Relaxed structures from a DFT study of an O vacancy near the interface of SiO2 on Si(001)

They can include metastable forms and reference structures, such as a clean host or a free molecule. Learned potentials proposed many of the starting structures, and made any amorphous part.

A periodic cell (H6O85Si166, charge +2), relaxed in HSE06:
257
Lattice="12.1738 0 0 0 12.1738 0 -0.3008 0.1299 29.8115" pbc="T T T"
O 5.961 6.045 0.062
Si 9.315 11.145 0.166
O 3.719 1.227 0.412
Si 2.453 8.918 0.418
O 10.437 10.073 0.538
Si 2.12 0.808 0.648
Si 4.468 5.558 0.587
Si 7.459 6.583 0.607
Si 11.726 7.654 0.621
Si 9.738 3.257 0.688
Si 12.032 3.914 0.75
Si 7.091 10.445 0.653
O 9.787 0.296 0.922
Si 5.03 1.668 1.216
Si 3.517 7.307 1.831
Si 2.264 10.887 1.756
Si 8.453 4.877 1.869
Si 1.095 2.393 2.018
Si 12.113 5.862 1.989
Si 7.202 8.492 1.958
Si 10.915 9.367 1.966
Si 9.633 1.409 2.109
Si 4.818 3.773 2.083
Si 6.15 12.048 2.074
Si 0.485 10.348 3.236
Si 4.108 11.476 3.223
Si 2.913 3.087 3.35
Si 10.228 5.493 3.327
Si 1.768 6.614 3.269
Si 5.317 7.954 3.254
Si 9.036 9.04 3.343
Si 11.516 1.749 3.441
Si 6.712 4.241 3.353
Si 7.855 0.675 3.455
Si 3.544 1.181 4.603
Si 6.015 6.12 4.621
Si 1.126 8.493 4.584
Si 10.851 3.65 4.68
Si 2.365 4.892 4.732
Si 9.641 7.271 4.741
Si 4.755 9.729 4.675
Si 8.464 10.924 4.677
Si 12.091 12.085 4.729
Si 7.205 2.459 4.787
Si 1.751 0.582 6.024
Si 5.339 1.806 6.031
Si 0.506 4.266 6.034
Si 4.219 5.486 6.03
Si 11.506 7.909 6.02
Si 2.921 9.109 6.007
Si 6.606 10.344 6.016
Si 9.059 3.047 6.084
Si 7.8 6.693 6.057
Si 10.259 11.518 6.073
Si 9.66 1.202 7.402
Si 1.13 2.429 7.369
Si 4.774 3.646 7.387
Si 8.423 4.873 7.42
Si -0.076 6.091 7.393
Si 3.58 7.306 7.385
Si 7.21 8.526 7.403
Si 10.877 9.705 7.42
Si 2.348 10.939 7.384
Si 5.989 12.166 7.383
Si 7.818 0.616 8.738
Si 11.485 1.833 8.743
Si 2.947 3.055 8.736
Si 10.267 5.49 8.749
Si 1.754 6.689 8.743
Si 4.165 11.554 8.743
Si 6.595 4.248 8.76
Si 5.394 7.914 8.767
Si 9.04 9.112 8.772
Si 0.525 10.36 8.757
Si 3.558 1.227 10.086
Si 7.228 2.439 10.112
Si 10.895 3.668 10.105
Si 2.37 4.873 10.112
Si 5.988 6.072 10.132
Si 9.638 7.277 10.132
Si 1.129 8.518 10.087
Si 4.78 9.745 10.108
Si 8.431 10.971 10.093
Si -0.082 12.201 10.108
Si 5.385 1.837 11.441
Si 11.48 7.907 11.447
Si 2.949 9.114 11.44
Si 10.251 11.607 11.445
Si 1.74 0.642 11.468
Si 9.058 3.087 11.457
Si 0.563 4.258 11.469
Si 4.168 5.48 11.515
Si 7.816 6.657 11.503
Si 6.602 10.384 11.451
Si 9.674 1.283 12.805
Si 4.808 3.631 12.846
Si -0.033 6.089 12.802
Si 7.182 8.535 12.768
Si 10.829 9.75 12.752
Si 2.328 10.946 12.754
Si 5.994 12.217 12.815
Si 1.188 2.466 12.879
Si 8.449 4.847 12.912
Si 3.534 7.327 12.856
Si 7.823 0.753 14.147
Si 8.978 9.194 14.095
Si 0.495 10.31 14.073
Si 4.134 11.556 14.11
Si 11.494 1.884 14.186
Si 10.356 5.505 14.175
Si 1.733 6.678 14.249
Si 5.381 7.968 14.158
Si 3.049 3.006 14.277
Si 6.583 4.224 14.274
Si 9.704 7.402 15.412
Si 8.368 11.068 15.407
Si -0.105 12.14 15.399
Si 6.003 6.164 15.493
Si 1.048 8.536 15.543
Si 4.772 9.79 15.515
Si 3.587 1.099 15.614
Si 10.939 3.696 15.605
Si 2.505 4.877 15.607
Si 7.148 2.397 15.743
Si 7.96 6.602 16.686
Si 6.433 10.946 16.736
Si 10.277 11.425 16.701
Si 1.768 0.104 16.789
Si 2.832 9.365 16.782
Si 8.913 3.558 16.853
Si 0.687 4.282 16.936
Si 11.237 8.45 16.853
Si 5.525 1.059 16.997
Si 4.321 5.575 16.995
O 8.345 5.074 17.142
O 10.732 9.945 17.229
O 2.326 10.827 17.294
O 0.369 5.747 17.567
H 4.803 4.364 17.724
H 10.031 0.132 17.873
O 7.864 7.632 17.956
O 3.091 8.436 18.116
O 6.893 10.179 18.12
O 1.25 0.757 18.187
O 1.037 3.337 18.23
O 11.289 7.805 18.349
O 9.308 3.071 18.367
Si 4.172 7.326 18.602
Si 11.721 6.335 18.819
Si 7.038 8.726 18.81
O 5.549 8.114 18.956
Si 1.553 2.059 19.073
O 10.434 5.418 19.092
Si 4.606 1.342 19.23
O 3.165 2.139 19.306
Si 9.674 4.087 19.577
O 4.378 12.011 19.833
O 0.505 6.415 20.097
O 3.713 6.739 20.071
O 5.632 2.134 20.217
O 7.813 8.983 20.209
O 8.331 4.555 20.313
O 0.707 1.902 20.459
O 10.661 3.304 20.553
H 2.219 10.901 20.591
O 6.061 5.783 20.691
H 2.575 7.982 20.946
Si 3.528 11.345 21.062
O 8.007 1.629 21.292
Si 11.508 2.162 21.267
Si 4.683 6.343 21.318
Si 7.259 4.983 21.405
O 8.501 11.302 21.421
O 10.541 0.858 21.474
Si 0.669 7.097 21.539
Si 6.504 2.138 21.575
O 1.901 8.126 21.618
Si 8.098 9.748 21.601
O 4.34 10.106 21.712
Si 9.014 0.553 21.932
O 11.516 7.925 21.91
O 6.644 3.658 22.117
O 3.35 0.298 22.218
O 4.003 5.175 22.196
O 4.991 7.63 22.232
O 9.33 9.155 22.43
O 7.883 5.979 22.523
O 6.777 9.607 22.505
O 0.819 5.852 22.565
Si 5.237 9.167 22.647
O 5.814 1.197 22.713
O 11.84 2.726 22.761
O 9.952 4.59 23.138
Si 10.551 8.381 23.091
Si 4.267 1.157 23.215
O 3.745 2.676 23.153
Si 3.845 4.235 23.494
O 8.888 0.738 23.585
Si 9.022 5.81 23.642
Si 11.071 3.66 23.823
O 9.937 7.104 23.871
Si 1.127 5.476 24.085
O 2.466 4.62 24.221
O 11.376 9.241 24.201
O 4.914 9.316 24.241
O 5.029 4.477 24.583
O 11.1 0.237 24.74
O 4.163 0.492 24.702
O -0.07 4.548 24.671
Si 9.83 1.193 24.795
O 10.24 2.726 24.866
O 1.25 6.817 24.952
O 1.601 12.029 25.027
O 8.329 5.507 25.058
O 4.85 6.963 25.31
Si 5.403 8.456 25.517
O 7.036 8.477 25.645
Si 0.16 12.14 25.743
Si 3.024 0.118 25.781
Si 11.208 9.355 25.809
Si 4.955 5.458 25.86
O 9.6 9.396 26.013
O 9.07 1.076 26.365
Si 1.146 7.39 26.446
O -0.252 10.705 26.393
Si 7.867 5.179 26.536
Si 8.098 9.283 26.546
O 11.86 8.091 26.595
O 2.251 8.553 26.578
O 7.521 10.846 26.555
O 0.247 1.294 26.697
O 8.05 3.561 26.686
O 3.29 11.018 26.732
O 2.857 1.378 26.795
O 3.696 5.042 26.759
O 6.293 5.388 26.765
O 4.813 8.998 26.929
Si 3.319 9.51 27.298
Si 8.19 12.079 27.285
Si 1.52 1.897 27.543
O 1.411 6.163 27.489
Si 8.39 2.345 27.6
O 8.727 6.006 27.626
O 1.696 3.51 27.686
Si 2.464 4.952 27.781
O 7.303 1.15 27.886
O 8.189 8.604 28.014
O 9.217 11.555 28.377
Si 8.726 7.226 28.731
O 9.124 2.797 28.926
O 3.024 9.434 28.891
O 1.246 1.161 28.96
H -0.017 4.269 29.162
O 3.135 5.165 29.246
H 6.002 10.46 29.208
O 10.242 7.441 29.312
O 0.668 8.425 29.808

A periodic cell (H6O85Si166, charge +1, net moment 1 μB), relaxed in HSE06:
257
Lattice="12.1738 0 0 0 12.1738 0 -0.3008 0.1299 29.8115" pbc="T T T"
O 0.932 8.352 0.044
O 5.948 6.085 0.13
Si 9.322 11.312 0.108
O 3.682 1.308 0.444
Si 2.434 8.95 0.419
Si 2.077 0.876 0.623
Si 4.451 5.589 0.62
Si 7.109 10.52 0.621
Si 7.436 6.643 0.678
Si 11.679 7.758 0.682
O 10.479 10.401 0.731
O 9.563 0.595 0.752
Si 11.862 3.989 0.794
Si 9.502 3.469 0.981
Si 5.005 1.724 1.242
Si 2.247 10.943 1.746
Si 3.49 7.348 1.853
Si 1.021 2.461 1.988
Si 12.056 5.944 2.037
Si 7.182 8.585 1.968
Si 10.897 9.487 2.03
Si 9.55 1.475 2.141
Si 4.789 3.821 2.131
Si 8.379 5.09 2.145
Si 6.128 12.086 2.066
Si 4.089 11.519 3.22
Si 2.855 3.126 3.348
Si 1.742 6.652 3.296
Si 5.298 8.009 3.268
Si 0.505 10.382 3.283
Si 11.482 1.755 3.426
Si 9.012 9.089 3.38
Si 7.81 0.691 3.488
Si 6.629 4.307 3.476
Si 10.233 5.606 3.47
Si 3.51 1.22 4.603
Si 1.12 8.527 4.626
Si 10.827 3.666 4.698
Si 5.952 6.195 4.692
Si 4.726 9.776 4.69
Si 8.431 10.957 4.717
Si 7.176 2.483 4.827
Si 2.332 4.922 4.752
Si 9.629 7.371 4.839
Si 12.08 12.125 4.751
Si 1.735 0.619 6.046
Si 5.302 1.834 6.049
Si 2.91 9.144 6.039
Si 6.574 10.373 6.046
Si 9.037 3.076 6.11
Si 0.479 4.288 6.056
Si 4.166 5.53 6.076
Si 7.77 6.741 6.103
Si 11.505 7.977 6.084
Si 10.242 11.556 6.092
Si 9.643 1.232 7.425
Si 1.116 2.461 7.395
Si 4.75 3.677 7.406
Si 8.401 4.903 7.442
Si 12.073 6.119 7.414
Si 3.544 7.343 7.428
Si 7.178 8.564 7.444
Si 2.328 10.975 7.406
Si 5.959 12.197 7.404
Si 10.864 9.763 7.466
Si 7.798 0.639 8.753
Si 11.47 1.858 8.764
Si 2.932 3.079 8.759
Si 6.575 4.268 8.779
Si 10.246 5.515 8.771
Si 1.722 6.715 8.774
Si 5.368 7.935 8.8
Si 9.02 9.144 8.798
Si 0.513 10.401 8.791
Si 4.145 11.577 8.765
Si -0.095 0.059 10.138
Si 3.541 1.248 10.105
Si 7.212 2.457 10.129
Si 10.877 3.69 10.124
Si 2.353 4.895 10.131
Si 1.103 8.547 10.108
Si 4.759 9.768 10.13
Si 8.412 10.998 10.115
Si 5.969 6.088 10.152
Si 9.616 7.301 10.15
Si 1.73 0.662 11.491
Si 5.372 1.843 11.454
Si 9.043 3.099 11.475
Si 0.55 4.27 11.484
Si 4.152 5.491 11.532
Si 7.799 6.67 11.521
Si 11.459 7.927 11.463
Si 2.929 9.134 11.454
Si 6.587 10.395 11.468
Si 10.236 11.627 11.465
Si 9.663 1.297 12.826
Si -0.046 6.104 12.804
Si 7.169 8.546 12.785
Si 10.812 9.766 12.768
Si 2.315 10.962 12.772
Si 5.978 12.221 12.829
Si 1.178 2.479 12.897
Si 4.793 3.634 12.854
Si 8.432 4.856 12.925
Si 3.519 7.344 12.858
Si 8.97 9.196 14.111
Si 0.482 10.323 14.083
Si 4.127 11.552 14.129
Si 7.81 0.746 14.156
Si 11.488 1.895 14.204
Si 10.348 5.511 14.176
Si 1.722 6.692 14.243
Si 5.363 7.972 14.165
Si 3.043 3.003 14.29
Si 6.565 4.214 14.281
Si 9.704 7.4 15.418
Si 8.359 11.066 15.423
Si -0.111 12.149 15.414
Si 5.974 6.155 15.484
Si 1.04 8.543 15.542
Si 4.764 9.781 15.536
Si 3.588 1.094 15.631
Si 10.933 3.713 15.612
Si 2.5 4.89 15.587
Si 7.133 2.38 15.745
Si 7.942 6.578 16.648
Si 10.268 11.432 16.713
Si 1.77 0.092 16.795
Si 8.898 3.542 16.837
Si 2.822 9.347 16.8
Si 6.434 10.921 16.76
Si 0.693 4.311 16.92
Si 11.239 8.457 16.859
Si 5.531 1.031 17.014
Si 4.301 5.557 16.996
O 8.302 5.048 17.102
O 10.722 9.949 17.228
O 2.319 10.812 17.304
O 0.415 5.766 17.59
H 4.784 4.33 17.694
H 10.023 0.135 17.887
O 7.848 7.605 17.91
O 3.064 8.401 18.127
O 6.889 10.143 18.141
O 1.261 0.754 18.188
O 1.079 3.334 18.168
O 9.289 3.07 18.353
O 11.334 7.831 18.359
Si 4.144 7.289 18.619
Si 11.72 6.345 18.819
Si 7.022 8.668 18.795
O 5.529 8.071 18.92
Si 1.597 2.075 19.035
O 10.394 5.454 18.97
Si 4.62 1.313 19.243
O 3.205 2.146 19.25
Si 9.684 4.121 19.528
O 4.357 11.996 19.865
O 0.434 6.371 20.145
O 3.721 6.706 20.098
O 5.633 2.117 20.22
O 7.8 8.824 20.196
O 8.366 4.579 20.302
O 0.784 1.969 20.428
O 10.75 3.396 20.457
O 6.053 5.698 20.694
H 2.194 10.933 20.656
H 2.558 7.846 21.006
O 10.584 0.857 21.096
O 8.017 1.524 21.142
Si 11.529 2.183 21.146
O 8.61 11.188 21.064
Si 3.521 11.334 21.115
Si 4.71 6.314 21.343
Si 7.283 4.943 21.41
Si 6.559 2.074 21.545
Si 8.118 9.713 21.508
Si 9.106 0.437 21.624
Si 0.618 7.031 21.602
O 1.895 8.003 21.685
O 4.292 10.057 21.738
O 11.504 7.922 21.955
O 6.738 3.582 22.102
O 5.085 7.625 22.195
O 3.402 0.274 22.284
O 4.016 5.189 22.265
O 9.293 9.14 22.428
O 6.775 9.722 22.399
O 7.866 5.945 22.537
O 0.719 5.77 22.612
Si 5.28 9.166 22.634
O 5.876 1.155 22.699
O 11.766 2.664 22.671
Si 10.502 8.362 23.119
O 9.107 0.442 23.244
O 3.801 2.654 23.152
O 9.899 4.528 23.188
Si 4.345 1.142 23.252
Si 3.836 4.208 23.536
Si 8.99 5.766 23.68
Si 10.985 3.509 23.806
O 9.908 7.064 23.868
Si 1.044 5.352 24.123
O 2.426 4.552 24.226
O 11.285 9.232 24.24
O 5.007 9.258 24.24
O 11.444 0.24 24.387
Si 9.969 0.874 24.523
O 5.012 4.41 24.634
O 10.139 2.467 24.701
O -0.12 4.359 24.671
O 4.289 0.504 24.752
O 1.139 6.694 25.003
O 1.776 11.952 25.033
O 8.275 5.523 25.089
O 5.023 6.89 25.31
Si 5.486 8.41 25.535
Si 0.28 12.139 25.603
O 7.099 8.499 25.72
Si 3.151 12.272 25.828
O 9.28 0.308 25.852
Si 5.032 5.397 25.908
Si 11.181 9.393 25.851
O 9.598 9.408 26.171
O -0.245 10.767 26.315
Si 1.135 7.383 26.453
O 2.271 8.534 26.507
O 0.345 1.297 26.569
Si 7.949 5.156 26.604
O 11.885 8.145 26.629
Si 8.076 9.348 26.686
O 2.934 1.363 26.832
O 8.433 3.645 26.83
O 3.72 5.101 26.788
O 6.346 5.211 26.828
O 7.455 10.855 26.776
O 3.409 10.992 26.778
O 4.818 8.898 26.934
Si 8.416 12.105 27.136
Si 3.341 9.462 27.278
Si 1.554 1.902 27.49
O 1.43 6.193 27.539
O 8.72 6.146 27.634
O 7.682 1.272 27.699
O 1.727 3.522 27.665
Si 2.483 4.97 27.796
Si 8.692 2.556 27.98
O 8.121 8.671 28.161
O 9.352 11.556 28.342
Si 8.695 7.282 28.795
O 1.235 1.192 28.921
O 2.991 9.38 28.867
H -0.217 4.331 29.191
H 5.952 10.497 29.231
O 3.141 5.164 29.275
O 8.369 3.276 29.401
O 10.206 7.538 29.378

A periodic cell (H6O85Si166), relaxed in HSE06:
257
Lattice="12.1738 0 0 0 12.1738 0 -0.3008 0.1299 29.8115" pbc="T T T"
O 0.988 8.339 0.018
O 3.939 1.402 0.143
O 6.014 6.095 0.113
Si 9.381 11.298 0.14
Si 2.482 8.966 0.401
O 10.443 10.124 0.45
Si 2.393 0.948 0.519
Si 5.47 1.931 0.552
Si 4.523 5.568 0.627
Si 11.741 7.687 0.626
Si 11.899 3.897 0.73
Si 7.491 6.639 0.708
Si 7.152 10.586 0.671
Si 9.53 3.28 0.959
O 9.929 0.31 1.076
Si 2.387 11.007 1.677
Si 3.548 7.352 1.814
Si 6.171 0.124 1.932
Si 1.18 2.446 1.916
Si 10.935 9.463 1.893
Si 4.92 3.717 1.988
Si 12.124 5.871 1.971
Si 7.233 8.608 1.96
Si 8.449 5.001 2.083
Si 9.718 1.404 2.275
Si 0.555 10.439 3.141
Si 4.227 11.585 3.142
Si 1.794 6.648 3.243
Si 5.347 8.021 3.244
Si 2.999 3.151 3.26
Si 9.083 9.114 3.33
Si 11.661 1.8 3.448
Si 6.671 4.294 3.413
Si 10.296 5.576 3.403
Si 7.847 0.704 3.463
Si 3.583 1.24 4.547
Si 1.158 8.565 4.522
Si 6.015 6.19 4.638
Si 4.789 9.823 4.625
Si 10.926 3.69 4.689
Si 2.422 4.92 4.687
Si 8.475 10.969 4.679
Si -0.006 12.117 4.718
Si 7.236 2.5 4.798
Si 9.694 7.367 4.763
Si 1.82 0.623 6.008
Si 5.359 1.849 6.018
Si 0.576 4.316 6.026
Si 4.23 5.543 6.034
Si 7.832 6.749 6.046
Si 11.564 7.992 6.014
Si 2.959 9.174 5.958
Si 6.626 10.376 6.014
Si 10.298 11.572 6.042
Si 9.106 3.089 6.071
Si 6.011 0.033 7.373
Si 9.698 1.243 7.39
Si 1.175 2.466 7.356
Si 4.801 3.69 7.376
Si 8.462 4.918 7.401
Si -0.032 6.146 7.371
Si 3.592 7.37 7.366
Si 7.232 8.566 7.405
Si 10.911 9.771 7.413
Si 2.387 10.979 7.372
Si 7.848 0.652 8.723
Si 11.523 1.873 8.73
Si 2.982 3.089 8.732
Si 6.629 4.285 8.744
Si 10.305 5.536 8.73
Si 1.781 6.74 8.737
Si 4.197 11.584 8.741
Si 5.412 7.949 8.758
Si 9.071 9.156 8.762
Si 0.558 10.411 8.751
Si -0.053 0.07 10.106
Si 3.581 1.256 10.084
Si 7.253 2.471 10.102
Si 10.919 3.706 10.092
Si 2.393 4.91 10.1
Si 6.008 6.101 10.119
Si 9.663 7.314 10.119
Si 1.143 8.56 10.08
Si 4.806 9.775 10.106
Si 8.457 11.009 10.088
Si 5.41 1.858 11.435
Si 11.498 7.936 11.445
Si 2.966 9.146 11.429
Si 6.63 10.41 11.448
Si 10.278 11.641 11.443
Si 1.763 0.675 11.473
Si 9.082 3.115 11.451
Si 0.586 4.288 11.459
Si 4.189 5.503 11.507
Si 7.837 6.686 11.491
Si 6.013 0.062 12.816
Si 9.694 1.31 12.811
Si 4.818 3.647 12.84
Si -0.021 6.109 12.798
Si 3.545 7.353 12.838
Si 7.204 8.558 12.765
Si 10.848 9.778 12.75
Si 2.345 10.969 12.751
Si 1.198 2.497 12.882
Si 8.459 4.871 12.904
Si 5.388 7.989 14.141
Si 9.002 9.212 14.096
Si 0.515 10.33 14.074
Si 4.151 11.563 14.11
Si 7.842 0.762 14.153
Si 11.507 1.916 14.204
Si 10.367 5.516 14.174
Si 1.75 6.702 14.236
Si 3.058 3.025 14.279
Si 6.59 4.233 14.267
Si 9.728 7.414 15.407
Si 8.38 11.074 15.421
Si -0.09 12.158 15.399
Si 5.985 6.175 15.469
Si 1.065 8.55 15.544
Si 4.784 9.793 15.521
Si 3.591 1.104 15.608
Si 10.927 3.722 15.638
Si 2.506 4.902 15.601
Si 7.155 2.402 15.744
Si 7.95 6.612 16.627
Si 10.294 11.437 16.702
Si 1.779 0.103 16.794
Si 2.848 9.357 16.801
Si 6.446 10.933 16.754
Si 8.887 3.574 16.895
Si 0.686 4.325 16.935
Si 11.259 8.46 16.863
Si 5.534 1.046 16.977
Si 4.319 5.583 16.998
O 8.299 5.088 17.106
O 10.753 9.958 17.228
O 2.338 10.824 17.299
O 0.407 5.765 17.638
H 4.811 4.357 17.692
H 10.053 0.144 17.875
O 7.853 7.651 17.88
O 3.099 8.429 18.141
O 1.258 0.751 18.194
O 1.042 3.329 18.177
O 6.875 10.166 18.153
O 9.194 3.138 18.445
O 11.335 7.837 18.369
Si 4.161 7.302 18.646
Si 7.037 8.689 18.799
Si 11.695 6.35 18.851
Si 1.57 2.078 19.044
O 10.361 5.471 19.005
O 5.557 8.067 18.964
Si 4.588 1.321 19.182
O 3.181 2.17 19.234
Si 9.655 4.162 19.623
O 4.299 12 19.783
O 3.728 6.706 20.115
O 5.618 2.095 20.162
O 0.374 6.365 20.201
O 7.851 8.836 20.183
O 0.76 1.971 20.445
O 10.743 3.402 20.505
O 8.416 4.664 20.504
H 2.094 11.006 20.564
O 6.082 5.727 20.851
Si 3.422 11.395 21.032
O 7.971 1.389 21.067
H 2.296 8.047 21.147
O 10.574 0.865 21.172
Si 11.518 2.188 21.198
O 8.777 11.095 21.226
Si 4.694 6.356 21.389
Si 6.532 1.978 21.488
Si 8.105 9.664 21.548
Si 7.257 4.895 21.58
Si 9.103 0.421 21.695
Si 0.472 6.935 21.703
O 4.151 10.11 21.69
O 1.603 8.079 21.81
O 6.714 3.462 22.095
O 11.226 7.551 22.14
O 3.3 0.38 22.159
O 5.012 7.71 22.197
O 3.981 5.237 22.306
O 6.674 9.827 22.261
O 5.82 1.04 22.608
O 0.784 5.659 22.644
O 9.09 8.914 22.564
Si 5.197 9.269 22.574
O 11.75 2.635 22.736
O 7.714 5.735 22.886
Si 4.298 1.131 23.176
O 3.899 2.688 23.17
O 8.987 0.589 23.303
O 9.937 4.538 23.282
Si 10.291 8.148 23.297
Si 3.87 4.236 23.571
Si 10.997 3.485 23.89
Si 8.891 5.556 23.983
Si 1.074 5.292 24.179
O 9.639 6.971 24.214
O 4.976 9.447 24.174
O 2.457 4.496 24.287
O 11.19 9.094 24.263
O 11.169 0.178 24.588
O 4.185 0.423 24.633
Si 9.758 0.949 24.667
O -0.077 4.299 24.744
O 5.037 4.543 24.655
O 10.117 2.511 24.822
O 1.62 12.018 24.94
O 1.123 6.648 25.037
O 4.793 7.084 25.13
O 8.354 4.956 25.385
Si 5.419 8.54 25.444
O 7.04 8.555 25.62
Si 0.172 12.135 25.656
Si 3.027 12.276 25.714
Si 4.931 5.645 25.837
O 8.865 0.547 25.933
Si 11.147 9.354 25.869
O 9.566 9.47 26.168
O -0.224 10.699 26.329
Si 1.096 7.357 26.484
O 2.228 8.51 26.509
O 0.297 1.289 26.619
O 11.835 8.099 26.648
O 2.893 1.407 26.672
O 3.664 5.252 26.74
O 6.258 5.781 26.731
Si 8.047 9.286 26.666
O 3.231 11.01 26.69
Si 7.666 5.009 26.853
O 4.78 9.016 26.856
O 7.423 10.761 26.914
Si 3.281 9.493 27.236
Si 8.161 12.158 27.257
O 7.207 3.569 27.438
Si 1.568 1.925 27.452
O 1.764 3.545 27.623
O 1.38 6.194 27.594
Si 2.486 5.007 27.805
O 8.682 5.818 27.83
O 7.092 1.03 27.874
O 8.149 8.428 28.026
O 9.27 11.858 28.397
Si 7.032 2.471 28.636
Si 8.74 7.133 28.812
O 3.007 9.41 28.829
O 1.355 1.204 28.884
H -0.197 4.274 29.129
H 6.057 10.501 29.246
O 3.203 5.172 29.252
O 10.277 7.417 29.317
O 8.362 2.752 29.525
